Relaxed point defects in Sb4Te3Se3 (Cm)

Each is one defect in a periodic cell, named by the atoms that it adds and removes. Nearby atoms may have rearranged, and its site needn't be the most stable one. Unless it was free, the lattice is the bulk crystal's, which may come from another functional.

Se in place of one Sb atom (Sb19Se16Te15, charge +1), loosely relaxed in r2SCAN+rVV10:
50
Lattice="-0.8599 -8.3177 7.1476 -10.1212 6.2383 0.0148 -9.2613 -6.2383 -7.1328" pbc="T T T"
Sb -9.281 -6.224 -7.125
Se -17.735 -2.097 -5.742
Te -11.379 -6.196 -4.972
Te -11.337 -2.025 -4.951
Sb -15.987 -4.14 -4.351
Sb -15.993 0.015 -4.348
Sb -9.817 -8.33 -3.603
Se -9.997 -0.061 -3.624
Sb -9.715 -4.182 -3.522
Te -14.417 -6.24 -2.92
Te -14.4 -2.085 -2.938
Te -14.43 2.078 -2.925
Se -8.044 -6.226 -2.137
Se -18.152 -4.128 -2.11
Se -8.052 -2.037 -2.149
Te -11.755 -8.327 -1.36
Te -11.752 -4.168 -1.319
Te -11.759 -0.005 -1.345
Te -11.749 4.162 -1.347
Sb -6.403 -8.357 -0.708
Sb -16.535 -6.267 -0.71
Sb -6.401 -4.158 -0.707
Sb -6.413 -0.02 -0.73
Sb -10.042 -10.384 -0.014
Sb -10.079 -6.273 0.007
Sb -10.078 -2.1 0.025
Sb -10.053 2.103 0.013
Se -15.127 -8.317 0.627
Se -4.988 -6.218 0.613
Se -15.111 -4.188 0.638
Se -5.007 -2.06 0.603
Se -4.98 2.126 0.634
Se -8.458 -12.492 1.406
Se -8.452 -8.349 1.361
Se -8.459 -4.175 1.402
Se -8.456 -0.006 1.406
Te -2.125 -4.171 2.118
Te -12.199 -6.306 2.204
Te -12.226 -2.095 2.161
Sb -6.76 -10.389 2.785
Sb -6.735 -6.227 2.804
Sb -6.752 -2.056 2.788
Sb -10.563 -4.174 3.626
Sb -10.672 -0.018 3.556
Te -5.15 -8.328 4.197
Te -5.153 -4.154 4.198
Se -8.914 -6.235 4.988
Se -8.911 -2.072 4.995
Te -2.518 -6.217 5.796
Sb -7.264 -4.172 6.427

Sb in place of one Se atom (Sb21Se14Te15, charge -1), relaxed in r2SCAN+rVV10:
50
Lattice="-0.8599 -8.3177 7.1476 -10.1212 6.2383 0.0148 -9.2613 -6.2383 -7.1328" pbc="T T T"
Sb -19.346 0 -7.104
Se -17.722 -2.073 -5.706
Te -11.345 -6.239 -4.993
Te -11.394 -2.107 -4.974
Sb -16.036 -4.14 -4.352
Sb -15.915 0.021 -4.339
Sb -9.693 -8.345 -3.567
Sb -9.764 -4.191 -3.605
Sb -9.77 0.035 -3.561
Te -14.418 -6.233 -2.964
Te -14.429 -2.094 -2.897
Te -14.426 2.11 -2.891
Se -18.182 -4.101 -2.155
Se -8.021 -2.067 -2.151
Se -8.075 -6.228 -2.128
Te -11.79 -8.321 -1.393
Te -11.775 -4.164 -1.366
Te -11.789 0.009 -1.344
Te -11.757 4.172 -1.343
Sb -6.448 -8.326 -0.738
Sb -16.406 -6.269 -0.685
Sb -6.419 -4.16 -0.718
Sb -6.436 -0.017 -0.742
Sb -10.147 -10.404 0.026
Sb -10.136 -6.255 -0.033
Sb -10.137 -2.087 0.003
Sb -10.115 2.085 0.014
Se -5.031 -6.232 0.627
Se -15.13 -4.14 0.615
Se -5.032 -2.082 0.605
Se -4.997 2.059 0.623
Sb -14.736 -8.311 0.67
Se -8.469 -12.48 1.396
Se -8.495 -8.343 1.409
Se -8.489 -4.163 1.415
Se -8.472 -0.017 1.403
Te -12.24 -6.206 2.184
Te -2.077 -4.162 2.171
Te -12.211 -2.081 2.177
Sb -6.786 -10.387 2.772
Sb -6.788 -6.232 2.788
Sb -6.793 -2.077 2.796
Sb -10.598 -4.164 3.59
Sb -10.605 -0.013 3.597
Te -5.181 -8.323 4.188
Te -5.169 -4.178 4.191
Se -8.964 -6.301 4.964
Se -8.869 -2.069 5.001
Te -2.503 -6.254 5.775
Sb -7.121 -4.124 6.495

Te in place of one Sb atom (Sb39Se30Te31, charge +1), relaxed in r2SCAN+rVV10:
100
Lattice="-1.7198 0 14.2952 10.1212 -10.3972 -0.0148 10.1212 10.3972 -0.0148" pbc="T T T"
Se 5.073 -4.178 0.623
Se 15.198 -2.086 0.609
Se 15.2 2.068 0.608
Se 5.067 4.165 0.622
Se 5.059 0.003 0.663
Se 11.777 -8.316 1.394
Se 11.773 -4.167 1.394
Se 11.776 -0.002 1.384
Se 11.778 4.168 1.393
Se 11.793 8.327 1.403
Te 8.074 -6.229 2.129
Te 8.087 -2.069 2.124
Te 18.196 0.009 2.107
Te 8.087 2.087 2.124
Te 8.073 6.244 2.127
Sb 13.447 -6.211 2.752
Sb 13.464 -2.072 2.762
Te 3.325 0.007 2.802
Sb 13.463 2.081 2.759
Sb 13.451 6.225 2.751
Sb 9.637 -8.312 3.554
Sb 9.648 -4.156 3.562
Sb 9.655 0 3.556
Sb 9.65 4.152 3.555
Sb 9.64 8.307 3.552
Te 15.024 -4.168 4.199
Te 4.916 -2.086 4.212
Te 15.025 -0.006 4.196
Te 4.903 2.061 4.203
Te 15.026 4.151 4.197
Se 11.354 -6.234 4.98
Se 11.358 -2.081 4.979
Se 1.281 -0.001 4.975
Se 11.359 2.086 4.977
Se 11.358 6.243 4.981
Te 7.637 -4.137 5.746
Te 7.647 4.145 5.739
Te 7.655 -8.311 5.752
Te 7.667 0.009 5.756
Te 7.659 8.321 5.75
Sb 12.959 -4.157 6.413
Sb 12.964 -0.005 6.411
Sb 12.96 4.15 6.409
Sb 2.837 -2.097 6.454
Sb 2.831 2.087 6.46
Sb 9.286 -6.238 7.127
Sb 9.29 -2.079 7.127
Sb -0.843 -0.004 7.142
Sb 9.295 2.073 7.127
Sb 9.285 6.229 7.125
Se 4.225 -4.172 7.778
Se 14.337 -2.085 7.756
Se 4.212 -0.004 7.788
Se 14.336 2.07 7.754
Se 4.218 4.153 7.78
Se 10.914 -8.314 8.524
Se 10.909 -4.165 8.533
Se 10.908 -0.002 8.536
Se 10.912 4.164 8.536
Se 10.915 8.309 8.521
Te 17.351 0.008 9.246
Te 7.218 -6.229 9.278
Te 7.216 -2.063 9.279
Te 7.22 2.089 9.281
Te 7.218 6.25 9.281
Sb 12.602 -6.224 9.914
Sb 12.601 -2.073 9.904
Sb 2.489 0.004 9.939
Sb 12.602 2.08 9.904
Sb 12.608 6.231 9.91
Sb 8.797 -8.314 10.708
Sb 8.79 -4.154 10.693
Sb 8.798 -0.001 10.701
Sb 8.795 4.154 10.691
Sb 8.799 8.312 10.705
Te 14.162 -4.163 11.344
Te 14.167 -0.009 11.334
Te 14.168 4.144 11.344
Te 4.048 -2.089 11.366
Te 4.043 2.074 11.37
Se 10.498 -6.241 12.124
Se 10.5 -2.073 12.118
Se 0.379 0.003 12.139
Se 10.501 2.082 12.12
Se 10.509 6.252 12.13
Te 6.807 -8.317 12.896
Te 6.805 -4.153 12.9
Te 6.801 0.009 12.907
Te 6.813 4.169 12.906
Te 6.808 8.325 12.894
Sb 12.105 -4.15 13.558
Sb 1.971 -2.109 13.567
Sb 12.104 -0.006 13.554
Sb 1.968 2.095 13.572
Sb 12.109 4.139 13.558
Sb 8.424 -6.23 14.276
Sb 8.437 -2.076 14.275
Sb -1.692 -0.003 14.285
Sb 8.441 2.07 14.276
Sb 8.424 6.226 14.277

Sb in place of one Te atom (Sb41Se30Te29, charge -1), relaxed in r2SCAN+rVV10:
100
Lattice="-1.7198 0 14.2952 10.1212 -10.3972 -0.0148 10.1212 10.3972 -0.0148" pbc="T T T"
Sb 20.1 -0.007 0.025
Se 5.049 -4.163 0.624
Se 15.175 -2.101 0.605
Se 5.042 -0.012 0.624
Se 15.181 2.084 0.611
Se 5.048 4.147 0.62
Se 11.77 -8.305 1.378
Se 11.767 -4.15 1.39
Se 11.76 0.006 1.406
Se 11.76 4.166 1.388
Se 11.766 8.314 1.38
Te 8.05 -6.208 2.104
Te 8.087 -2.072 2.142
Sb 18.013 0.011 2.073
Te 8.09 2.089 2.141
Te 8.044 6.234 2.111
Sb 13.419 -6.258 2.751
Sb 13.438 -2.088 2.77
Sb 3.275 -0.002 2.767
Sb 13.448 2.092 2.77
Sb 13.414 6.26 2.757
Sb 9.467 -8.369 3.481
Sb 9.472 8.379 3.485
Sb 9.679 -4.148 3.562
Sb 9.676 0.003 3.567
Sb 9.678 4.158 3.563
Te 15.013 -4.179 4.183
Te 4.879 -2.073 4.188
Te 15.02 -0.004 4.202
Te 4.881 2.059 4.183
Te 15.013 4.171 4.187
Se 11.418 -6.175 5.014
Se 11.352 -2.1 4.967
Se 1.258 -0.001 5.003
Se 11.349 2.101 4.966
Se 11.404 6.185 5.006
Te 7.661 4.161 5.748
Te 7.623 -8.309 5.763
Te 7.671 -4.143 5.751
Te 7.666 0.007 5.754
Te 7.623 8.326 5.759
Sb 12.938 -4.231 6.37
Sb 2.837 -2.019 6.411
Sb 2.842 2.024 6.41
Sb 12.933 4.242 6.376
Sb 13.017 0.012 6.472
Sb 9.298 -6.247 7.118
Sb 9.297 -2.086 7.129
Sb -0.823 -0.007 7.14
Sb 9.295 2.078 7.125
Sb 9.29 6.23 7.123
Se 4.226 -0.011 7.726
Se 4.221 -4.155 7.778
Se 14.353 -2.02 7.797
Se 14.352 2.021 7.792
Se 4.227 4.136 7.782
Se 10.896 -8.324 8.53
Se 10.909 -4.159 8.54
Se 10.9 4.171 8.539
Se 10.893 8.332 8.532
Se 10.917 0.011 8.557
Te 7.235 -6.232 9.269
Te 7.226 -2.07 9.273
Te 17.349 0.011 9.258
Te 7.222 2.082 9.27
Te 7.227 6.257 9.272
Sb 12.629 -6.252 9.892
Sb 12.613 -2.073 9.881
Sb 12.61 2.077 9.887
Sb 12.618 6.253 9.896
Sb 2.436 0.001 9.975
Sb 8.818 -8.321 10.694
Sb 8.809 -4.154 10.694
Sb 8.811 0.003 10.708
Sb 8.802 4.159 10.694
Sb 8.809 8.327 10.699
Te 14.162 -4.172 11.34
Te 14.161 4.166 11.345
Te 4.036 -2.083 11.363
Te 14.147 -0.002 11.371
Te 4.045 2.066 11.362
Se 10.48 -6.242 12.12
Se 10.487 -2.068 12.128
Se 0.439 0.002 12.073
Se 10.486 2.072 12.121
Se 10.479 6.238 12.117
Te 6.787 -8.293 12.885
Te 6.81 -4.148 12.894
Te 6.797 0.009 12.899
Te 6.801 4.16 12.894
Te 6.775 8.313 12.887
Sb 12.081 0.005 13.547
Sb 12.098 -4.165 13.558
Sb 1.94 -2.061 13.583
Sb 1.941 2.065 13.576
Sb 12.102 4.176 13.559
Sb 8.439 -6.246 14.263
Sb 8.429 -2.078 14.276
Sb 8.428 2.07 14.276
Sb 8.432 6.233 14.27
